Relaxed structures from a DFT study of atomic H adsorbed on Ru(0001) precovered with 5.9 I per nm²

They can include metastable forms and reference structures, such as a clean host or a free molecule. Learned potentials proposed many of the starting structures, and made any amorphous part.

A slab (HI6Ru64), relaxed in rev-vdW-DF2 with the first 32 atoms held:
71
Lattice="10.8425 0 0 -5.4212 9.3898 0 0 0 22.5" pbc="T T F"
Ru 0 1.565 6
Ru 2.711 1.565 6
Ru 5.421 1.565 6
Ru 8.132 1.565 6
Ru -1.355 3.912 6
Ru 1.355 3.912 6
Ru 4.066 3.912 6
Ru 6.777 3.912 6
Ru -2.711 6.26 6
Ru 0 6.26 6
Ru 2.711 6.26 6
Ru 5.421 6.26 6
Ru -4.066 8.607 6
Ru -1.355 8.607 6
Ru 1.355 8.607 6
Ru 4.066 8.607 6
Ru 1.355 0.783 8.138
Ru 4.066 0.783 8.138
Ru 6.777 0.783 8.138
Ru 9.487 0.783 8.138
Ru 0 3.13 8.138
Ru 2.711 3.13 8.138
Ru 5.421 3.13 8.138
Ru 8.132 3.13 8.138
Ru -1.355 5.477 8.138
Ru 1.355 5.477 8.138
Ru 4.066 5.477 8.138
Ru 6.777 5.477 8.138
Ru -2.711 7.825 8.138
Ru 0 7.825 8.138
Ru 2.711 7.825 8.138
Ru 5.421 7.825 8.138
Ru 0.006 1.565 10.267
Ru 2.709 1.555 10.268
Ru 5.441 1.562 10.275
Ru 8.131 1.554 10.262
Ru -1.351 3.918 10.272
Ru 1.358 3.91 10.258
Ru 4.068 3.907 10.268
Ru 6.769 3.907 10.276
Ru -2.708 6.248 10.268
Ru 0.005 6.257 10.27
Ru 2.721 6.255 10.27
Ru 5.418 6.263 10.265
Ru -4.058 8.608 10.271
Ru -1.345 8.6 10.268
Ru 1.356 8.616 10.255
Ru 4.072 8.611 10.269
Ru 6.814 0.76 12.334
Ru 9.486 0.806 12.338
Ru 0.006 3.13 12.31
Ru 2.7 3.126 12.305
Ru 8.105 3.136 12.323
Ru 1.352 5.475 12.311
Ru 4.074 5.452 12.343
Ru 6.769 5.476 12.309
Ru -2.706 7.816 12.305
Ru 0.028 7.821 12.329
Ru 5.415 7.829 12.317
Ru 2.728 7.861 12.323
Ru 4.073 0.74 12.35
Ru 1.352 0.778 12.351
Ru 5.4 3.131 12.384
Ru -1.344 5.488 12.354
H 5.524 1.489 13.367
I 3.831 3.741 14.642
I 7.673 4.574 14.65
I 0.324 6.382 14.628
I -2.555 9.162 14.619
I -0.383 1.933 14.665
I 4.13 7.59 14.667

A slab (HI6Ru64), relaxed in rev-vdW-DF2 with the first 32 atoms held:
71
Lattice="10.8425 0 0 -5.4212 9.3898 0 0 0 22.5" pbc="T T F"
Ru 0 1.565 6
Ru 2.711 1.565 6
Ru 5.421 1.565 6
Ru 8.132 1.565 6
Ru -1.355 3.912 6
Ru 1.355 3.912 6
Ru 4.066 3.912 6
Ru 6.777 3.912 6
Ru -2.711 6.26 6
Ru 0 6.26 6
Ru 2.711 6.26 6
Ru 5.421 6.26 6
Ru -4.066 8.607 6
Ru -1.355 8.607 6
Ru 1.355 8.607 6
Ru 4.066 8.607 6
Ru 1.355 0.783 8.138
Ru 4.066 0.783 8.138
Ru 6.777 0.783 8.138
Ru 9.487 0.783 8.138
Ru 0 3.13 8.138
Ru 2.711 3.13 8.138
Ru 5.421 3.13 8.138
Ru 8.132 3.13 8.138
Ru -1.355 5.477 8.138
Ru 1.355 5.477 8.138
Ru 4.066 5.477 8.138
Ru 6.777 5.477 8.138
Ru -2.711 7.825 8.138
Ru 0 7.825 8.138
Ru 2.711 7.825 8.138
Ru 5.421 7.825 8.138
Ru 0.005 1.571 10.267
Ru 2.714 1.565 10.261
Ru 5.423 1.563 10.263
Ru 8.127 1.559 10.282
Ru -1.353 3.905 10.266
Ru 1.363 3.912 10.269
Ru 4.075 3.906 10.276
Ru 6.771 3.914 10.264
Ru -2.7 6.264 10.266
Ru 0.011 6.253 10.263
Ru 2.712 6.259 10.251
Ru 5.426 6.266 10.271
Ru -4.062 8.61 10.267
Ru -1.357 8.604 10.27
Ru 1.376 8.601 10.27
Ru 4.061 8.598 10.278
Ru 1.361 0.785 12.312
Ru 4.065 0.786 12.311
Ru -0.007 3.141 12.344
Ru 2.701 3.13 12.321
Ru 5.432 3.117 12.348
Ru 8.124 3.142 12.307
Ru -1.345 5.476 12.304
Ru 1.376 5.476 12.334
Ru 4.092 5.511 12.326
Ru 6.782 5.484 12.306
Ru 0.017 7.792 12.314
Ru 2.714 7.809 12.329
Ru 5.431 7.846 12.341
Ru 6.751 0.757 12.367
Ru 9.469 0.785 12.353
Ru -2.715 7.827 12.352
H 2.674 9.29 13.402
I 5.297 1.309 14.638
I 9.255 2.491 14.625
I -1.113 6.844 14.607
I 1.906 4.172 14.682
I 5.564 5.211 14.657
I -4.413 8.966 14.666

A slab (HI6Ru64), relaxed in rev-vdW-DF2 with the first 32 atoms held:
71
Lattice="10.8425 0 0 -5.4212 9.3898 0 0 0 22.5" pbc="T T F"
Ru 0 1.565 6
Ru 2.711 1.565 6
Ru 5.421 1.565 6
Ru 8.132 1.565 6
Ru -1.355 3.912 6
Ru 1.355 3.912 6
Ru 4.066 3.912 6
Ru 6.777 3.912 6
Ru -2.711 6.26 6
Ru 0 6.26 6
Ru 2.711 6.26 6
Ru 5.421 6.26 6
Ru -4.066 8.607 6
Ru -1.355 8.607 6
Ru 1.355 8.607 6
Ru 4.066 8.607 6
Ru 1.355 0.783 8.138
Ru 4.066 0.783 8.138
Ru 6.777 0.783 8.138
Ru 9.487 0.783 8.138
Ru 0 3.13 8.138
Ru 2.711 3.13 8.138
Ru 5.421 3.13 8.138
Ru 8.132 3.13 8.138
Ru -1.355 5.477 8.138
Ru 1.355 5.477 8.138
Ru 4.066 5.477 8.138
Ru 6.777 5.477 8.138
Ru -2.711 7.825 8.138
Ru 0 7.825 8.138
Ru 2.711 7.825 8.138
Ru 5.421 7.825 8.138
Ru -2.707 6.258 10.25
Ru 0.008 1.559 10.264
Ru 2.707 1.575 10.264
Ru 5.427 1.567 10.264
Ru 8.138 1.561 10.293
Ru -1.357 3.9 10.265
Ru 1.376 3.911 10.264
Ru 4.064 3.895 10.265
Ru 6.783 3.907 10.265
Ru 0.007 6.259 10.265
Ru 2.71 6.256 10.265
Ru 5.421 6.265 10.265
Ru -4.063 8.608 10.267
Ru -1.341 8.606 10.266
Ru 1.361 8.609 10.288
Ru 4.066 8.603 10.289
Ru 1.377 0.777 12.334
Ru 4.082 0.81 12.316
Ru 0.022 3.104 12.314
Ru 2.714 3.128 12.315
Ru 5.421 3.151 12.333
Ru -1.36 5.474 12.294
Ru 1.338 5.46 12.335
Ru 4.036 5.471 12.314
Ru 6.781 5.484 12.294
Ru -2.703 7.82 12.296
Ru -0.006 7.791 12.349
Ru 6.741 0.793 12.367
Ru 9.522 0.805 12.363
Ru 8.112 3.153 12.356
Ru 2.721 7.783 12.362
Ru 5.456 7.83 12.35
H 8.131 0 13.298
I 6.648 4.163 14.603
I -0.144 6.023 14.603
I -3.779 8.6 14.604
I 5.349 0.584 14.703
I -0.821 2.124 14.696
I 3.61 6.694 14.699

A slab (HI6Ru64), relaxed in rev-vdW-DF2 with the first 32 atoms held:
71
Lattice="10.8425 0 0 -5.4212 9.3898 0 0 0 22.5" pbc="T T F"
Ru 0 1.565 6
Ru 2.711 1.565 6
Ru 5.421 1.565 6
Ru 8.132 1.565 6
Ru -1.355 3.912 6
Ru 1.355 3.912 6
Ru 4.066 3.912 6
Ru 6.777 3.912 6
Ru -2.711 6.26 6
Ru 0 6.26 6
Ru 2.711 6.26 6
Ru 5.421 6.26 6
Ru -4.066 8.607 6
Ru -1.355 8.607 6
Ru 1.355 8.607 6
Ru 4.066 8.607 6
Ru 1.355 0.783 8.138
Ru 4.066 0.783 8.138
Ru 6.777 0.783 8.138
Ru 9.487 0.783 8.138
Ru 0 3.13 8.138
Ru 2.711 3.13 8.138
Ru 5.421 3.13 8.138
Ru 8.132 3.13 8.138
Ru -1.355 5.477 8.138
Ru 1.355 5.477 8.138
Ru 4.066 5.477 8.138
Ru 6.777 5.477 8.138
Ru -2.711 7.825 8.138
Ru 0 7.825 8.138
Ru 2.711 7.825 8.138
Ru 5.421 7.825 8.138
Ru 5.436 1.562 10.246
Ru 8.129 1.549 10.276
Ru 0.005 1.565 10.255
Ru 2.717 1.56 10.265
Ru -1.348 3.909 10.258
Ru 1.356 3.905 10.253
Ru 4.071 3.913 10.267
Ru 6.779 3.908 10.273
Ru -2.709 6.261 10.268
Ru 0.007 6.262 10.265
Ru 2.726 6.254 10.268
Ru 5.418 6.266 10.278
Ru -4.065 8.602 10.277
Ru -1.351 8.604 10.266
Ru 1.356 8.611 10.291
Ru 4.072 8.61 10.293
Ru 1.341 0.789 12.326
Ru 4.09 0.761 12.31
Ru 6.776 0.806 12.333
Ru 0.007 3.137 12.308
Ru 2.718 3.13 12.309
Ru 5.423 3.104 12.327
Ru 8.119 3.131 12.321
Ru -1.358 5.466 12.312
Ru 1.353 5.466 12.301
Ru 6.785 5.476 12.317
Ru -2.693 7.836 12.328
Ru -0.008 7.812 12.346
Ru 9.492 0.809 12.375
Ru 4.082 5.452 12.351
Ru 2.697 7.815 12.362
Ru 5.428 7.81 12.358
H 8.132 0.071 13.393
I 0.025 1.749 14.588
I 4.045 3.699 14.592
I -2.676 4.679 14.567
I 1.303 6.826 14.597
I -1.989 9.025 14.671
I 5.241 7.408 14.99
